Relaxed structures from a DFT study of interstitial Ni in InAl7N8 (Cm)

They can include metastable forms and reference structures, such as a clean host or a free molecule. Learned potentials proposed many of the starting structures, and made any amorphous part.

A periodic cell (Al28In4N32Ni, charge +1, net moment 1 μB), relaxed in HSE06:
65
Lattice="-5.0701 6.3149 5.4776 5.0701 6.3149 -5.4776 -5.1002 6.3149 -5.4806" pbc="T T T"
Al -0.059 11.109 -8.251
N -0.661 9.518 -7.502
Al 2.37 9.518 -7.516
Al -2.567 9.518 -7.321
Al -2.529 12.648 -7.296
N -0.613 12.672 -7.302
Al -2.626 15.832 -7.281
Al -0.015 6.33 -5.465
N 1.911 6.335 -5.467
In -5.081 6.417 -5.48
N -2.977 6.383 -5.473
In -0.088 9.518 -5.508
N 2.139 9.518 -5.529
In -5.082 12.618 -5.48
N -2.977 12.652 -5.473
N -2.681 9.518 -5.435
N -3.186 15.833 -5.447
Ni -4.322 9.518 -4.573
Al -2.557 14.243 -4.563
Al -2.392 7.873 -4.5
Al 2.403 7.861 -4.465
N -5.857 8.073 -4.453
N -5.857 10.962 -4.453
Al -2.392 11.162 -4.5
N -5.765 14.333 -4.509
N -5.765 17.332 -4.509
N -0.526 7.792 -4.448
N -0.526 11.243 -4.447
N -3.238 4.818 -2.777
Al -0.047 4.796 -2.752
Al -5.129 14.241 -2.773
N -3.238 14.217 -2.777
N 1.882 4.779 -2.717
Al -0.01 7.909 -2.675
N 1.887 7.912 -2.662
Al -5.135 7.95 -2.701
N -3.183 7.952 -2.731
Al -5.135 11.085 -2.701
N -3.183 11.084 -2.731
Al -0.011 11.126 -2.675
N -0.777 3.203 -1.979
N -0.726 6.339 -1.944
N -5.813 9.518 -1.941
N -0.726 12.696 -1.944
Al -2.612 6.36 -1.834
Al -2.506 9.518 -1.831
N -0.591 9.518 -1.82
Al -7.599 12.702 -1.819
N -5.683 12.678 -1.824
Al -2.612 12.675 -1.834
Al -1.044 3.203 -0.171
Al -5.086 6.39 0.013
N -3.159 6.385 0.01
In -5.075 9.518 0.002
N -2.975 9.518 -0.006
Al -0.038 9.518 0.033
Al -2.538 7.954 0.941
Al -7.628 11.108 0.914
Al -2.538 11.081 0.942
Al -2.667 4.859 1.013
N -5.752 7.827 0.983
N -5.752 11.208 0.983
Al -5.118 7.925 2.726
N -3.183 4.808 2.816
N -3.188 7.942 2.761

A periodic cell (Al28In4N32Ni), relaxed in HSE06:
65
Lattice="-5.0701 6.3149 5.4776 5.0701 6.3149 -5.4776 -5.1002 6.3149 -5.4806" pbc="T T T"
Al -0.005 11.052 -8.21
N -0.686 9.488 -7.457
Al -2.544 9.586 -7.391
Al -2.498 12.648 -7.294
N -0.581 12.63 -7.287
Al -2.609 15.775 -7.294
Ni -3.473 7.896 -6.342
N 1.917 6.318 -5.452
In -0.02 9.471 -5.486
N 2.089 9.463 -5.472
In -5.068 12.61 -5.481
N -2.967 12.64 -5.468
Al -0.033 6.302 -5.435
N -3.142 9.57 -5.418
Al -0.02 12.63 -5.435
Al -5.106 15.781 -5.442
N -3.159 15.777 -5.446
Al 2.517 7.897 -4.511
N -5.768 10.946 -4.462
Al -2.527 11.077 -4.51
N -0.649 11.163 -4.464
Al -2.547 14.208 -4.522
N -5.739 14.307 -4.484
N -5.756 17.243 -4.463
N -0.619 7.779 -4.44
Al -2.473 7.863 -4.394
N -5.785 7.999 -4.445
N -3.176 4.717 -2.706
Al -0.023 4.753 -2.721
N 1.899 4.806 -2.737
Al -5.106 7.911 -2.72
N -3.183 7.906 -2.665
Al 0.009 7.876 -2.694
N 1.908 7.877 -2.693
Al -5.08 11.013 -2.733
N -3.178 11.037 -2.709
Al -0.017 11.068 -2.719
Al -5.098 14.222 -2.739
N -3.189 14.226 -2.716
N -0.74 12.617 -1.966
N -0.706 6.316 -1.949
N -5.791 9.471 -1.946
Al -7.515 12.527 -1.877
Al -2.515 3.154 -1.823
N -0.61 3.174 -1.824
Al -2.593 6.298 -1.811
Al -2.489 9.487 -1.822
N -0.571 9.473 -1.811
N -5.626 12.613 -1.826
Al -2.62 12.633 -1.827
Al -0.04 3.161 0.045
N -3.142 6.305 0.021
In -5.052 9.463 0.002
N -2.95 9.48 -0.004
N -8.008 12.556 0.038
In -0.03 12.609 0.01
Al -2.542 4.721 0.945
Al -2.515 7.892 0.921
Al -2.536 11.059 0.938
N -5.744 7.783 1.001
Al -7.608 11.02 0.97
N -5.727 11.145 1.013
Al -5.105 7.877 2.747
N -3.154 7.888 2.669
N -3.172 4.719 2.754

A periodic cell (Al28In4N32Ni, charge -1, net moment 1 μB), relaxed in HSE06:
65
Lattice="-5.0701 6.3149 5.4776 5.0701 6.3149 -5.4776 -5.1002 6.3149 -5.4806" pbc="T T T"
Al -0.009 11.072 -8.227
N -0.678 9.499 -7.483
Al -2.536 9.568 -7.381
Al -2.503 12.647 -7.283
N -0.585 12.631 -7.267
Al -2.608 15.777 -7.285
Ni -3.5 7.883 -6.347
N 1.875 6.317 -5.453
In -0.043 9.476 -5.503
N 2.06 9.465 -5.478
In -5.068 12.589 -5.478
N -2.967 12.644 -5.456
Al -0.096 6.296 -5.441
N -3.072 9.577 -5.422
Al -5.101 15.805 -5.448
N -3.154 15.774 -5.439
Al 2.463 7.895 -4.499
N -5.754 10.904 -4.485
Al -2.509 11.082 -4.504
N -0.63 11.164 -4.468
Al -2.529 14.207 -4.505
N -5.718 14.312 -4.51
N -5.738 17.293 -4.491
N -0.606 7.795 -4.431
Al -2.468 7.863 -4.417
N -5.878 8.009 -4.368
Al -5.102 14.228 -2.758
N -3.187 4.732 -2.715
Al -0.017 4.756 -2.712
N 1.913 4.801 -2.73
Al -5.122 7.914 -2.702
N -3.188 7.909 -2.675
Al 0.001 7.878 -2.685
N 1.886 7.875 -2.665
Al -5.091 10.996 -2.748
N -3.2 11.015 -2.72
Al -0.023 11.069 -2.719
N -3.203 14.234 -2.719
N -0.828 12.57 -2.006
N -0.712 6.319 -1.945
N -5.791 9.476 -1.914
Al -7.509 12.538 -1.875
N -5.615 12.612 -1.863
Al -2.534 3.165 -1.826
N -0.654 3.212 -1.842
Al -2.598 6.303 -1.816
Al -2.492 9.487 -1.826
N -0.574 9.473 -1.813
Al -2.669 12.622 -1.832
In -0.025 0.062 -0.031
Al -0.029 3.066 0.015
N -3.133 6.304 0.021
In -5.036 9.446 0.026
N -2.936 9.487 -0.005
N -7.836 12.543 0.036
Al -5.082 6.323 0.061
Al -2.531 4.706 0.938
Al -2.492 7.896 0.911
Al -2.53 11.079 0.931
N -5.723 7.78 1.041
Al -7.577 11.011 0.975
N -5.695 11.122 1.029
N -3.108 7.895 2.65
N -3.166 4.718 2.751
Al -5.093 7.861 2.836

A periodic cell (Al28In4N32Ni, charge +4), relaxed in HSE06:
65
Lattice="-5.0701 6.3149 5.4776 5.0701 6.3149 -5.4776 -5.1002 6.3149 -5.4806" pbc="T T T"
Al 0.035 11.085 -8.156
N -0.811 9.459 -7.512
Al -2.488 12.643 -7.297
N -0.597 12.615 -7.291
Al -2.601 15.773 -7.323
Al -2.772 9.458 -7.049
In -5.087 6.33 -5.491
N -2.998 6.302 -5.462
Al -0.079 6.339 -5.455
N 1.868 6.421 -5.514
In -0.004 9.458 -5.452
N 2.089 9.459 -5.497
In -5.087 12.587 -5.491
N -2.998 12.615 -5.462
Al -0.079 12.579 -5.455
Al -5.019 15.773 -5.535
N -3.134 15.773 -5.463
Al -5.174 9.458 -5.381
N -3.233 9.459 -5.309
N -0.696 7.789 -4.473
Al -2.565 7.868 -4.451
Al 2.528 7.916 -4.517
Al -2.565 11.049 -4.451
N -0.695 11.129 -4.473
Al -2.517 14.196 -4.538
N -5.768 7.957 -4.433
N -5.767 10.96 -4.434
N -5.846 14.397 -4.416
N -5.845 17.149 -4.416
N 1.984 4.656 -2.761
N -3.166 4.692 -2.743
Al -0.031 4.717 -2.728
N 1.902 7.849 -2.72
Al -5.087 7.902 -2.693
Al -0.005 7.858 -2.733
Al -5.087 11.014 -2.693
Al -0.005 11.059 -2.733
Al -5.035 14.148 -2.678
N -3.166 14.224 -2.744
N -3.171 7.895 -2.642
N -3.172 11.023 -2.643
Al -2.586 6.269 -1.853
N -0.686 6.292 -1.95
N -5.779 9.458 -1.942
Al -2.585 12.648 -1.852
N -0.684 12.625 -1.95
Al -2.484 3.143 -1.834
N -0.541 3.144 -1.789
Al -2.45 9.459 -1.816
N -0.553 9.458 -1.82
Al -7.557 12.589 -1.82
N -5.666 12.616 -1.814
N -3.202 6.181 -0.037
In -5.093 9.458 -0.001
N -2.901 9.459 0.139
Al -2.691 7.656 0.835
Al -2.691 11.261 0.834
Al -7.587 11.036 0.939
Al -2.542 4.686 0.961
N -5.695 7.758 1.006
N -5.695 11.159 1.005
Ni -1.815 9.459 1.84
N -3.086 7.946 2.717
N -3.168 4.753 2.758
Al -5.102 7.886 2.75

A periodic cell (Al28In4N32Ni, charge -2), relaxed in HSE06:
65
Lattice="-5.0701 6.3149 5.4776 5.0701 6.3149 -5.4776 -5.1002 6.3149 -5.4806" pbc="T T T"
Al -0.019 11.082 -8.241
N -0.679 9.501 -7.496
Al -2.538 9.546 -7.365
Al -2.5 12.646 -7.27
N -0.583 12.635 -7.258
Al -2.608 15.783 -7.288
Ni -3.499 7.793 -6.304
N 1.798 6.315 -5.455
In 4.992 6.392 -5.514
In -0.056 9.494 -5.514
N 2.037 9.474 -5.498
In -5.07 12.585 -5.465
Al -0.291 6.29 -5.434
N -3.038 9.563 -5.446
N -2.968 12.646 -5.445
Al -5.106 15.838 -5.445
N -3.151 15.798 -5.437
Al 2.385 7.888 -4.502
N -5.747 10.876 -4.513
Al -2.504 11.075 -4.504
N -0.628 11.175 -4.465
Al -2.52 14.214 -4.5
N -5.717 14.329 -4.535
N -5.784 17.299 -4.483
Al -2.437 7.855 -4.415
N -0.562 7.862 -4.377
N -5.977 8.029 -4.348
Al -5.087 10.981 -2.778
Al -5.096 14.241 -2.787
N -3.19 4.75 -2.736
Al 0.001 4.738 -2.672
N 1.921 4.797 -2.7
Al -5.141 7.911 -2.728
N -3.19 7.909 -2.674
N -3.208 10.989 -2.734
Al -0.039 11.098 -2.703
N -3.211 14.26 -2.733
Al 0.005 7.894 -2.648
N 1.877 7.872 -2.63
N -5.571 12.614 -1.975
N -0.919 12.577 -2.034
N -0.715 6.318 -1.935
N -5.793 9.478 -1.915
Al -7.475 12.533 -1.902
Al -2.538 3.173 -1.834
N -0.663 3.201 -1.823
Al -2.601 6.309 -1.816
Al -2.491 9.488 -1.825
N -0.576 9.494 -1.797
Al -2.74 12.623 -1.829
Al -0.028 3 0.009
N -3.126 6.307 0.026
In -5.025 9.423 0.017
N -2.934 9.486 -0.008
N -7.355 12.561 -0.008
Al -5.077 6.326 0.069
Al -2.525 4.69 0.927
Al -2.489 7.906 0.917
Al -2.581 11.097 0.932
N -5.716 7.774 1.05
Al -7.518 11.025 0.967
N -5.633 11.048 1.089
N -3.168 4.715 2.736
N -3.106 7.91 2.66
Al -5.097 7.843 2.875

A periodic cell (Al28In4N32Ni, charge +4), relaxed in DD-RSH-CAM:
65
Lattice="-5.0701 6.3149 5.4776 5.0701 6.3149 -5.4776 -5.1002 6.3149 -5.4806" pbc="T T T"
Al 0.033 11.086 -8.156
N -0.819 9.459 -7.525
Al -2.485 12.644 -7.295
N -0.596 12.616 -7.291
Al -2.598 15.773 -7.324
Al -2.775 9.458 -7.051
In -5.088 6.329 -5.49
N -2.996 6.303 -5.462
Al -0.081 6.339 -5.453
N 1.869 6.417 -5.512
In -0.007 9.458 -5.456
N 2.09 9.459 -5.495
In -5.088 12.588 -5.491
N -2.996 12.614 -5.461
Al -0.081 12.58 -5.453
Al -5.02 15.773 -5.535
N -3.135 15.773 -5.463
Al -5.174 9.458 -5.378
N -3.23 9.459 -5.314
N -0.694 7.787 -4.472
Al -2.561 7.868 -4.452
Al 2.531 7.917 -4.518
Al -2.56 11.049 -4.452
N -0.693 11.13 -4.472
Al -2.518 14.194 -4.537
N -5.767 7.959 -4.433
N -5.767 10.958 -4.434
N -5.855 14.408 -4.41
N -5.854 17.138 -4.41
N 1.989 4.649 -2.766
N -3.169 4.694 -2.742
Al -0.034 4.716 -2.73
N 1.903 7.85 -2.72
Al -5.087 7.904 -2.695
Al -0.004 7.855 -2.734
Al -5.087 11.012 -2.695
Al -0.005 11.061 -2.734
Al -5.038 14.147 -2.678
N -3.17 14.222 -2.742
N -3.17 7.894 -2.643
N -3.17 11.024 -2.644
N -0.686 6.291 -1.952
N -0.684 12.626 -1.952
Al -2.585 6.269 -1.853
N -5.778 9.458 -1.943
Al -2.584 12.648 -1.852
Al -2.487 3.143 -1.832
N -0.543 3.145 -1.789
Al -2.448 9.459 -1.815
N -0.552 9.458 -1.819
Al -7.554 12.588 -1.818
N -5.665 12.615 -1.813
N -3.2 6.184 -0.035
In -5.094 9.458 0.002
N -2.897 9.459 0.15
Al -2.694 7.657 0.834
Al -2.694 11.26 0.834
Al -7.588 11.038 0.94
Al -2.539 4.685 0.96
N -5.697 7.757 1.007
N -5.697 11.161 1.006
Ni -1.809 9.459 1.838
Al -5.104 7.887 2.748
N -3.081 7.953 2.712
N -3.167 4.753 2.757

A periodic cell (Al28In4N32Ni, charge +3, net moment 1 μB), relaxed in DD-RSH-CAM:
65
Lattice="-5.0701 6.3149 5.4776 5.0701 6.3149 -5.4776 -5.1002 6.3149 -5.4806" pbc="T T T"
Al 0.027 11.091 -8.177
N -0.747 9.484 -7.442
N -0.59 12.643 -7.306
Al -2.494 12.658 -7.307
Al -2.603 15.799 -7.342
Al -2.742 9.484 -7.074
In -5.071 6.342 -5.5
N -2.967 6.325 -5.472
Al -0.066 6.375 -5.469
N 1.88 6.444 -5.519
In 0.014 9.484 -5.469
N 2.113 9.484 -5.504
In -5.071 12.625 -5.5
N -2.967 12.642 -5.472
Al -0.065 12.593 -5.469
Al -5.03 15.799 -5.524
N -3.115 15.799 -5.476
Al -5.161 9.484 -5.399
N -3.212 9.484 -5.33
N -0.677 7.811 -4.471
Al -2.544 7.888 -4.481
N -5.753 7.993 -4.458
Al 2.547 7.952 -4.532
N -5.753 10.975 -4.459
Al -2.544 11.079 -4.481
N -0.677 11.156 -4.471
Al -2.521 14.212 -4.542
N -5.795 14.347 -4.484
N -5.795 17.25 -4.484
N -3.157 4.722 -2.754
N -3.157 14.246 -2.754
N 1.952 4.728 -2.739
Al -0.005 4.756 -2.722
Al -5.081 7.915 -2.729
N -3.169 7.913 -2.679
Al -0.003 7.876 -2.741
N 1.913 7.885 -2.728
Al -5.081 11.052 -2.729
N -3.169 11.055 -2.68
Al -0.003 11.091 -2.741
Al -5.043 14.191 -2.7
N -0.687 6.317 -1.965
N -5.762 9.484 -1.976
N -0.687 12.651 -1.965
Al -2.576 6.298 -1.862
Al -2.463 9.484 -1.877
Al -2.576 12.669 -1.862
Al -2.476 3.169 -1.842
N -0.539 3.169 -1.81
N -0.562 9.484 -1.827
Al -7.564 12.625 -1.829
N -5.66 12.64 -1.829
N -3.19 6.209 -0.041
In -5.173 9.484 -0.018
N -2.898 9.484 0.07
Al -2.523 4.7 0.946
Al -2.646 7.649 0.876
Al -7.591 11.07 0.936
Al -2.646 11.318 0.876
N -5.675 7.778 0.996
N -5.675 11.189 0.996
Ni -1.774 9.484 1.843
N -3.157 4.768 2.75
N -3.118 7.925 2.738
Al -5.075 7.897 2.755

A periodic cell (Al28In4N32Ni, charge +2, net moment 2 μB), relaxed in DD-RSH-CAM:
65
Lattice="-5.0701 6.3149 5.4776 5.0701 6.3149 -5.4776 -5.1002 6.3149 -5.4806" pbc="T T T"
Al -0.064 11.067 -8.245
N -0.712 9.518 -7.463
Al 2.437 9.518 -7.489
Al -2.625 9.518 -7.288
Al -2.56 12.628 -7.304
N -0.642 12.606 -7.272
Al -2.622 15.833 -7.32
N 1.918 6.333 -5.487
N -2.986 6.37 -5.489
In -0.01 9.517 -5.515
N 2.213 9.517 -5.524
N -2.986 12.665 -5.489
N -3.164 15.832 -5.481
Al -0.015 6.35 -5.446
N -2.91 9.517 -5.405
Al -2.408 7.883 -4.577
Al -2.408 11.152 -4.578
Al -2.555 14.246 -4.575
N -0.554 7.818 -4.464
Al 2.452 7.862 -4.497
N -5.79 8.062 -4.458
N -5.789 10.974 -4.457
N -0.554 11.217 -4.464
N -5.761 14.346 -4.504
N -5.761 17.319 -4.504
Ni -4.28 9.518 -3.923
N -3.232 4.799 -2.778
Al -0.047 4.801 -2.768
N -3.24 7.99 -2.783
N -3.239 11.046 -2.784
N -3.232 14.236 -2.777
Al -5.134 14.283 -2.767
N 1.869 4.777 -2.727
Al -0.003 7.916 -2.704
N 1.91 7.907 -2.698
Al -0.003 11.119 -2.705
Al -5.221 7.814 -2.648
Al -5.22 11.221 -2.648
N -0.738 6.355 -1.976
N -5.762 9.518 -2.03
N -0.737 12.68 -1.976
N -0.716 3.203 -1.944
Al -2.62 6.362 -1.864
Al -2.619 12.673 -1.864
Al -2.479 9.518 -1.807
N -0.581 9.518 -1.832
Al -7.629 12.722 -1.826
N -5.712 12.744 -1.794
Al -0.904 3.203 -0.132
In 0.013 0.07 -0.026
In 0.013 6.336 -0.027
Al -5.085 6.37 0.031
N -3.152 6.387 -0.009
In -5.073 9.518 -0.03
N -2.974 9.518 -0.013
Al -0.025 9.518 0.024
Al -2.535 7.961 0.942
Al -7.626 11.104 0.902
Al -2.535 11.075 0.942
Al -2.618 4.858 0.981
N -5.75 7.83 0.964
N -5.75 11.205 0.964
Al -5.117 7.92 2.709
N -3.16 4.814 2.779
N -3.201 7.943 2.751

A periodic cell (Al28In4N32Ni, charge +1, net moment 1 μB), relaxed in DD-RSH-CAM:
65
Lattice="-5.0701 6.3149 5.4776 5.0701 6.3149 -5.4776 -5.1002 6.3149 -5.4806" pbc="T T T"
Al -0.055 11.105 -8.249
N -0.656 9.517 -7.504
Al 2.379 9.518 -7.509
Al -2.558 9.517 -7.317
Al -2.53 12.646 -7.295
N -0.614 12.669 -7.301
Al -2.627 15.833 -7.285
Al -0.016 6.327 -5.461
N 1.908 6.327 -5.472
In -5.087 6.413 -5.483
N -2.977 6.383 -5.473
In -0.092 9.518 -5.507
N 2.143 9.517 -5.521
In -5.087 12.622 -5.483
N -2.976 12.652 -5.473
N -2.653 9.518 -5.433
N -3.185 15.833 -5.449
Ni -4.321 9.518 -4.553
Al -2.556 14.241 -4.563
Al 2.399 7.85 -4.466
Al -2.38 7.872 -4.509
N -5.871 8.062 -4.453
N -5.871 10.973 -4.453
Al -2.38 11.163 -4.509
N -5.764 14.337 -4.506
N -5.763 17.328 -4.506
N -0.521 7.787 -4.448
N -0.521 11.248 -4.447
N -3.234 4.814 -2.777
Al -5.125 14.245 -2.772
N -3.234 14.222 -2.777
Al -0.049 4.795 -2.748
N 1.884 4.776 -2.717
Al -5.147 7.943 -2.703
Al -0.009 7.908 -2.679
N 1.886 7.91 -2.662
N -3.189 7.953 -2.744
Al -5.146 11.093 -2.703
N -3.189 11.082 -2.744
Al -0.009 11.127 -2.679
N -0.77 3.203 -1.954
N -5.812 9.518 -1.952
N -0.728 6.342 -1.949
N -0.729 12.694 -1.949
Al -2.613 6.363 -1.841
Al -2.511 9.518 -1.834
N -0.594 9.517 -1.824
Al -7.6 12.704 -1.817
N -5.685 12.681 -1.823
Al -2.614 12.672 -1.841
Al -1.051 3.203 -0.145
Al -5.085 6.394 0.016
N -3.161 6.393 0.006
In -5.078 9.518 -0.004
N -2.976 9.518 -0.009
Al -0.04 9.518 0.033
Al -2.535 7.959 0.941
Al -7.626 11.109 0.914
Al -2.535 11.077 0.941
Al -2.671 4.87 1.012
N -5.752 7.83 0.986
N -5.752 11.205 0.987
Al -5.12 7.926 2.73
N -3.184 4.811 2.816
N -3.187 7.944 2.761

A periodic cell (Al28In4N32Ni), relaxed in DD-RSH-CAM:
65
Lattice="-5.0701 6.3149 5.4776 5.0701 6.3149 -5.4776 -5.1002 6.3149 -5.4806" pbc="T T T"
Al -0.006 11.046 -8.207
N -0.689 9.486 -7.452
Al -2.547 9.573 -7.381
Al -2.505 12.645 -7.296
N -0.588 12.628 -7.291
Al -2.609 15.777 -7.296
Ni -3.479 7.9 -6.343
N 1.922 6.317 -5.451
In -0.019 9.47 -5.483
N 2.093 9.466 -5.469
In -5.075 12.612 -5.482
N -2.972 12.643 -5.469
Al -0.031 6.304 -5.434
Al -5.142 9.475 -5.433
N -3.147 9.577 -5.412
Al -0.026 12.632 -5.437
Al -5.11 15.781 -5.439
N -3.161 15.774 -5.447
Al 2.526 7.898 -4.513
N -5.765 10.943 -4.46
Al -2.525 11.083 -4.51
N -0.647 11.164 -4.465
Al -2.543 14.206 -4.523
N -5.736 14.307 -4.48
N -5.753 17.242 -4.46
N -0.625 7.778 -4.443
Al -2.477 7.861 -4.411
N -5.777 7.999 -4.443
N -3.175 4.715 -2.706
Al -0.02 4.758 -2.722
N 1.904 4.795 -2.736
Al -5.105 7.911 -2.717
N -3.18 7.907 -2.676
Al 0.007 7.873 -2.699
N 1.908 7.879 -2.698
Al -5.083 11.016 -2.731
N -3.178 11.036 -2.709
Al -0.016 11.068 -2.721
Al -5.097 14.224 -2.736
N -3.185 14.225 -2.716
N -0.71 6.316 -1.951
N -0.734 12.616 -1.964
N -5.791 9.473 -1.949
Al -7.524 12.539 -1.867
Al -2.51 3.153 -1.819
N -0.603 3.174 -1.825
Al -2.596 6.301 -1.812
Al -2.49 9.484 -1.82
N -0.571 9.471 -1.813
N -5.635 12.615 -1.824
Al -2.615 12.632 -1.828
N -3.145 6.306 0.021
In -5.058 9.464 -0.001
N -2.953 9.48 -0.003
N -8.015 12.549 0.044
In -0.029 12.611 0.009
Al -2.537 4.724 0.946
Al -2.511 7.894 0.919
Al -2.53 11.056 0.939
N -5.741 7.784 1.004
Al -7.602 11.016 0.971
N -5.723 11.148 1.013
Al -5.104 7.874 2.747
N -3.159 7.889 2.661
N -3.169 4.725 2.756

A periodic cell (Al28In4N32Ni, charge -1, net moment 1 μB), relaxed in DD-RSH-CAM:
65
Lattice="-5.0701 6.3149 5.4776 5.0701 6.3149 -5.4776 -5.1002 6.3149 -5.4806" pbc="T T T"
Al -0.009 11.067 -8.226
N -0.68 9.497 -7.48
Al -2.538 9.563 -7.379
Al -2.504 12.646 -7.283
N -0.587 12.63 -7.269
Al -2.608 15.778 -7.287
Ni -3.506 7.893 -6.352
N 1.881 6.316 -5.452
In -0.042 9.475 -5.5
N 2.065 9.466 -5.475
In -5.071 12.592 -5.479
N -2.967 12.644 -5.457
Al -0.093 6.296 -5.436
N -3.072 9.581 -5.423
Al -5.102 15.804 -5.447
N -3.152 15.773 -5.439
Al 2.47 7.896 -4.499
N -5.754 10.906 -4.481
Al -2.508 11.085 -4.505
N -0.631 11.166 -4.467
Al -2.528 14.204 -4.507
N -5.718 14.315 -4.506
N -5.737 17.289 -4.488
N -0.614 7.792 -4.433
Al -2.475 7.859 -4.43
N -5.872 8.009 -4.37
Al -5.102 14.229 -2.755
N -3.186 4.728 -2.713
Al -0.016 4.755 -2.713
N 1.914 4.797 -2.73
Al -5.123 7.913 -2.703
N -3.187 7.908 -2.681
Al -0.002 7.876 -2.689
N 1.885 7.876 -2.667
Al -5.093 10.999 -2.745
N -3.201 11.017 -2.72
Al -0.024 11.069 -2.72
N -3.202 14.233 -2.719
N -0.822 12.571 -2.005
N -0.712 6.318 -1.948
N -5.791 9.476 -1.918
Al -7.518 12.547 -1.865
N -5.623 12.614 -1.859
Al -2.529 3.163 -1.823
N -0.646 3.207 -1.839
Al -2.597 6.304 -1.818
Al -2.493 9.486 -1.827
N -0.575 9.471 -1.815
Al -2.662 12.621 -1.832
In -0.018 0.06 -0.03
Al -0.029 3.072 0.023
N -3.132 6.306 0.019
In -5.039 9.447 0.024
N -2.936 9.487 -0.008
N -7.847 12.538 0.04
Al -5.084 6.322 0.061
Al -2.528 4.708 0.941
Al -2.49 7.899 0.912
Al -2.526 11.075 0.932
N -5.724 7.779 1.038
Al -7.576 11.01 0.976
N -5.695 11.124 1.031
N -3.112 7.899 2.647
N -3.166 4.723 2.753
Al -5.093 7.857 2.827

A periodic cell (Al28In4N32Ni, charge -2), relaxed in DD-RSH-CAM:
65
Lattice="-5.0701 6.3149 5.4776 5.0701 6.3149 -5.4776 -5.1002 6.3149 -5.4806" pbc="T T T"
Al -0.017 11.077 -8.24
N -0.68 9.498 -7.492
Al -2.536 9.549 -7.365
Al -2.502 12.647 -7.271
N -0.585 12.634 -7.261
Al -2.608 15.784 -7.289
Ni -3.505 7.805 -6.309
N 1.805 6.315 -5.454
In 4.994 6.393 -5.514
In -0.053 9.491 -5.509
N 2.042 9.476 -5.495
N -3.04 9.566 -5.452
In -5.074 12.591 -5.465
Al -0.298 6.288 -5.427
N -2.969 12.646 -5.446
Al -5.107 15.838 -5.444
N -3.148 15.796 -5.437
Al 2.393 7.889 -4.501
N -5.748 10.882 -4.508
Al -2.505 11.076 -4.507
N -0.63 11.176 -4.465
Al -2.52 14.211 -4.501
N -5.718 14.334 -4.529
N -5.784 17.294 -4.48
Al -2.447 7.846 -4.431
N -0.572 7.86 -4.376
N -5.972 8.031 -4.35
Al -5.09 10.986 -2.776
Al -5.094 14.241 -2.784
N -3.186 4.745 -2.732
Al 0.003 4.735 -2.67
N 1.922 4.796 -2.701
Al -5.142 7.911 -2.729
N -3.189 7.907 -2.682
Al 0.002 7.892 -2.653
N -3.21 10.991 -2.736
Al -0.042 11.097 -2.704
N -3.209 14.258 -2.733
N 1.874 7.874 -2.633
N -5.579 12.617 -1.974
N -0.914 12.578 -2.034
N -0.714 6.316 -1.937
N -5.793 9.479 -1.921
Al -7.484 12.542 -1.888
Al -2.532 3.169 -1.829
N -0.652 3.191 -1.816
Al -2.599 6.309 -1.818
Al -2.493 9.486 -1.827
N -0.577 9.492 -1.798
Al -2.733 12.622 -1.829
Al -0.03 3.009 0.019
N -3.126 6.309 0.025
In -5.029 9.425 0.014
N -2.935 9.485 -0.011
N -7.347 12.552 -0.006
Al -5.08 6.323 0.067
Al -2.523 4.692 0.93
Al -2.488 7.911 0.918
Al -2.577 11.093 0.932
N -5.717 7.771 1.043
Al -7.513 11.023 0.969
N -5.633 11.045 1.095
N -3.168 4.721 2.738
N -3.109 7.919 2.662
Al -5.098 7.838 2.862
